Relaxed surfaces of Nb9SbGe2 (P-3c1)

Miller indices refer to the conventional cell with roughly a = 7.3 Å, c = 9.0 Å. A slab's termination, or an adsorbate's site, needn't be the most stable one. Unless it was free, the lattice is the bulk crystal's, which may come from another functional.

A (11-21) slab (16 Ge, 72 Nb and 8 Sb atoms), relaxed in r2SCAN with the first 34 atoms held:
96
Lattice="11.6067 0 0 4.6165 10.6491 0 0 0 28.0674" pbc="T T F"
Ge 9.29 3.558 11.616
Nb 11.512 10.145 11.905
Nb 4.102 0.694 12.128
Nb 2.269 3.488 12.128
Sb 1.143 0.75 12.17
Nb 9.791 0.807 12.212
Nb 4.634 8.662 12.212
Nb 6.998 2.005 12.435
Ge 9.22 8.592 12.724
Nb 6.964 4.572 12.937
Nb 11.571 3.209 13.333
Nb 9.876 5.839 13.268
Ge 12.763 5.838 13.318
Nb 4.032 5.879 13.298
Nb 13.9 8.48 13.363
Nb 6.894 7.113 13.547
Sb 4.616 3.03 13.871
Nb 6.955 9.596 14.196
Nb 5.201 0.182 14.445
Ge 8.077 0.223 14.425
Nb 9.269 2.852 14.41
Nb 11.556 8.23 14.38
Nb 10.963 0.222 14.475
Nb 2.269 1.489 14.806
Ge 4.629 8.118 15.019
Nb 2.235 4.055 15.308
Nb 11.049 5.254 15.531
Nb 9.215 8.048 15.531
Nb 6.964 2.573 15.615
Sb 8.09 5.31 15.573
Nb 5.131 5.367 15.615
Nb 13.944 6.565 15.837
Ge 11.55 2.502 16.127
Nb 13.911 9.131 16.34
Nb 4.744 0.449 7.639
Nb 7.276 1.856 7.748
Ge 10.362 1.902 7.723
Nb 1.557 1.852 7.755
Nb 11.723 4.275 7.801
Nb 14.063 9.945 7.841
Nb 4.531 2.858 8.052
Ge 6.945 9.676 8.367
Sb 10.407 6.875 8.602
Nb 4.598 5.582 8.66
Nb 13.311 6.971 8.745
Nb 7.258 6.878 8.797
Nb 11.684 9.622 8.794
Nb 9.333 4.158 8.89
Nb 4.634 7.987 9.133
Ge 2.261 4.071 9.412
Nb 16.203 10.645 9.48
Nb 2.927 1.312 9.836
Nb 6.933 3.951 9.818
Nb 8.645 1.299 9.86
Nb 9.294 9.311 9.899
Ge 5.828 1.292 10.021
Nb 11.573 2.56 10.186
Sb 13.917 9.149 10.56
Nb 11.571 5.078 10.752
Nb 4.602 3.689 10.995
Nb 2.884 6.328 10.998
Nb 8.624 6.34 10.978
Nb 6.962 8.894 11.03
Ge 5.774 6.297 11.086
Nb 11.57 7.586 11.333
Nb 6.887 7.805 16.703
Ge 8.086 10.41 16.673
Nb 10.985 10.385 16.739
Nb 4.639 2.376 16.754
Nb 5.233 10.389 16.765
Nb 9.272 0.983 16.98
Sb 11.555 7.567 17.175
Nb 9.264 3.489 17.553
Ge 3.412 4.764 17.733
Nb 2.289 2.129 17.816
Nb 6.316 4.748 17.915
Nb 12.201 4.737 17.869
Nb 4.567 7.397 17.861
Nb 9.276 6.051 18.235
Ge 6.963 1.992 18.341
Nb 9.223 8.685 18.61
Nb 11.551 1.901 18.932
Nb 13.763 7.095 18.948
Nb 6.623 9.779 19.003
Nb 12.133 9.751 19.006
Nb 4.654 0.474 19.1
Sb 15.037 9.839 19.073
Ge 6.954 7.034 19.368
Nb 4.656 3.184 19.714
Nb 9.102 1.812 19.939
Nb 11.427 6.813 19.911
Nb 7.684 4.204 20.004
Ge 10.483 4.195 19.984
Nb 1.959 4.302 20.052
Nb 4.562 5.638 20.088
Sb 2.365 1.487 20.662

A (20-21) slab (16 Ge, 72 Nb and 8 Sb atoms), relaxed in r2SCAN with the first 41 atoms held:
96
Lattice="7.3545 0 0 3.6773 19.0545 0 0 0 28.2556" pbc="T T F"
Sb 3.677 2.102 11.613
Nb 2.739 10.736 11.809
Nb 6.486 1.19 11.861
Nb 9.226 15.47 11.892
Ge 7.355 9.898 12.126
Nb 4.642 9.008 12.29
Nb 5.607 4.218 12.364
Nb 8.319 18.483 12.438
Ge 3.677 17.593 12.602
Nb 5.548 12.021 12.836
Nb 6.486 7.246 12.866
Nb 6.416 16.755 12.919
Sb 3.677 6.334 13.114
Nb 4.615 14.967 13.309
Nb 1.806 0.647 13.393
Nb 8.223 5.421 13.362
Ge 7.355 14.129 13.626
Nb 2.713 13.239 13.79
Nb 2.713 3.66 13.939
Nb 1.748 8.449 13.865
Ge 7.355 2.77 14.103
Nb 9.161 16.252 14.336
Nb 4.615 1.931 14.42
Nb 8.223 11.477 14.367
Sb 3.677 10.565 14.615
Nb 6.416 0.144 14.81
Nb 5.548 4.878 14.894
Nb 6.486 9.653 14.863
Ge 7.355 18.361 15.127
Nb 4.642 17.471 15.291
Nb 4.642 7.891 15.439
Nb 5.607 12.681 15.365
Ge 7.355 7.001 15.603
Nb 1.871 1.429 15.837
Nb 2.739 6.163 15.921
Nb 6.486 15.709 15.868
Sb 3.677 14.797 16.116
Nb 0.938 4.376 16.311
Nb 1.806 9.11 16.394
Nb 8.223 13.884 16.363
Ge 3.677 3.537 16.628
Nb 5.326 2.649 7.531
Ge 3.63 4.727 8.196
Nb 6.272 5.717 8.184
Nb 8.127 4.092 8.503
Nb 1.761 6.766 8.879
Nb 2.687 2.279 8.982
Ge 7.32 1.379 9.133
Nb 4.645 0.627 9.405
Nb 8.403 10.088 9.641
Nb 9.279 14.671 9.556
Ge 3.71 9.078 9.687
Nb 5.554 3.507 9.842
Nb 6.589 8.308 9.945
Sb 7.312 16.885 9.96
Nb 10.142 17.761 10.016
Nb 4.652 6.523 10.276
Nb 5.659 11.104 10.34
Nb 4.497 16.02 10.503
Ge 7.351 5.642 10.721
Nb 5.401 18.96 10.678
Nb 2.701 4.788 10.812
Nb 6.456 14.221 10.973
Ge 3.708 13.353 11.144
Nb 0.897 2.981 11.343
Nb 1.779 7.771 11.258
Nb 8.26 12.541 11.413
Nb 6.414 2.634 16.858
Nb 2.71 12.134 16.895
Ge 7.374 11.207 17.058
Nb 9.083 16.965 17.066
Nb 4.517 0.901 17.25
Nb 5.488 5.626 17.442
Nb 4.611 10.4 17.412
Sb 3.691 18.997 17.699
Nb 6.501 18.133 17.764
Nb 6.396 8.593 17.853
Nb 5.546 13.367 17.868
Ge 3.672 7.796 17.997
Nb 4.666 16.239 18.325
Nb 2.143 2.241 18.421
Nb 8.355 6.893 18.352
Ge 7.353 15.462 18.61
Nb 2.938 5.114 18.77
Nb 10.123 14.594 18.784
Nb 9.228 9.965 18.988
Nb 4.687 3.248 19.096
Sb 7.453 4.222 19.202
Nb 8.215 12.83 19.216
Nb 6.356 11.212 19.644
Ge 3.659 12.06 19.576
Nb 5.323 6.633 19.858
Nb 4.427 9.303 20.192
Nb 5.469 14.102 20.229
Nb 2.639 7.557 20.492
Sb 7.291 8.643 20.709

A (11-22) slab (16 Ge, 72 Nb and 8 Sb atoms), relaxed in r2SCAN with the first 35 atoms held:
96
Lattice="11.6067 0 0 0 12.7384 0 0 0 26.1051" pbc="T T F"
Nb 9.835 10.575 10.956
Nb 5.742 4.698 11.185
Nb 5.742 8.04 11.185
Nb 3.482 2.702 11.628
Nb 3.438 5.831 11.682
Nb 5.246 0 11.791
Sb 2.286 0 11.862
Nb 10.934 0 11.932
Sb 8.09 6.369 11.862
Nb 1.135 6.908 12.041
Nb 1.091 10.036 12.095
Nb 10.438 4.698 12.538
Nb 10.438 8.04 12.538
Ge 9.22 2.123 12.787
Nb 0.5 2.164 12.817
Nb 6.344 2.164 12.767
Ge 3.417 8.492 12.787
Nb 8.141 12.2 13.025
Nb 8.096 9.071 13.08
Nb 5.709 6.908 13.542
Nb 5.753 10.036 13.488
Nb 1.743 4.206 13.751
Ge 4.629 4.246 13.781
Nb 7.505 4.206 13.801
Ge 10.433 10.615 13.781
Nb 3.412 1.671 14.03
Nb 3.412 11.067 14.03
Nb 1.152 9.071 14.473
Nb 1.108 12.2 14.527
Nb 2.916 6.369 14.636
Sb 5.76 0 14.706
Sb 11.563 6.369 14.706
Nb 8.604 6.369 14.777
Nb 10.412 0.539 14.886
Nb 10.367 3.667 14.94
Nb 1.245 8.979 7.734
Nb 10.479 7.119 7.933
Nb 10.597 9.95 7.97
Ge 9.177 4.315 8.187
Nb 6.435 4.074 8.264
Ge 3.518 10.69 8.301
Nb 8.008 1.785 8.423
Nb 0.416 4.08 8.356
Nb 8.045 11.086 8.556
Sb 10.465 0.013 8.914
Sb 4.583 6.366 8.897
Nb 5.82 9.249 8.851
Nb 5.865 12.164 8.931
Nb 1.53 6.276 9.11
Nb 7.499 6.288 9.097
Nb 3.235 3.786 9.248
Nb 3.495 0.583 9.315
Nb 1.15 11.123 9.542
Nb 1.189 1.656 9.816
Nb 8.681 8.504 9.86
Ge 5.753 2.143 10.02
Nb 2.81 8.479 9.965
Nb 10.464 5.834 10.144
Ge 11.555 8.492 10.076
Nb 10.442 2.66 10.189
Nb 8.051 0.541 10.63
Nb 8.069 3.661 10.704
Ge 1.145 4.235 11.008
Nb 4.091 10.564 10.972
Ge 6.956 10.597 11.017
Nb 8.137 11.069 15.449
Nb 8.114 1.603 15.458
Ge 1.081 2.139 15.54
Ge 6.906 8.513 15.542
Nb 4.016 8.508 15.639
Nb 9.765 8.543 15.577
Nb 5.795 2.697 15.872
Nb 5.799 5.831 15.97
Nb 3.403 0.523 16.392
Nb 3.402 3.689 16.367
Ge 8.107 4.223 16.539
Ge 2.29 10.617 16.585
Nb 5.196 10.61 16.596
Nb 11.059 10.552 16.618
Nb 1.028 4.706 16.745
Nb 0.954 7.918 16.951
Nb 10.343 5.82 17.235
Nb 10.614 2.564 17.331
Nb 0.697 0.149 17.448
Nb 6.363 0.02 17.495
Sb 3.336 6.348 17.615
Nb 7.932 6.94 17.652
Sb 9.311 12.693 17.719
Nb 7.978 9.837 17.751
Nb 5.755 8.064 17.979
Nb 5.849 4.532 18.143
Nb 1.893 2.21 18.187
Ge 10.27 8.402 18.226
Nb 7.465 2.296 18.31
Ge 4.717 2.015 18.389
Nb 3.748 12.198 18.593
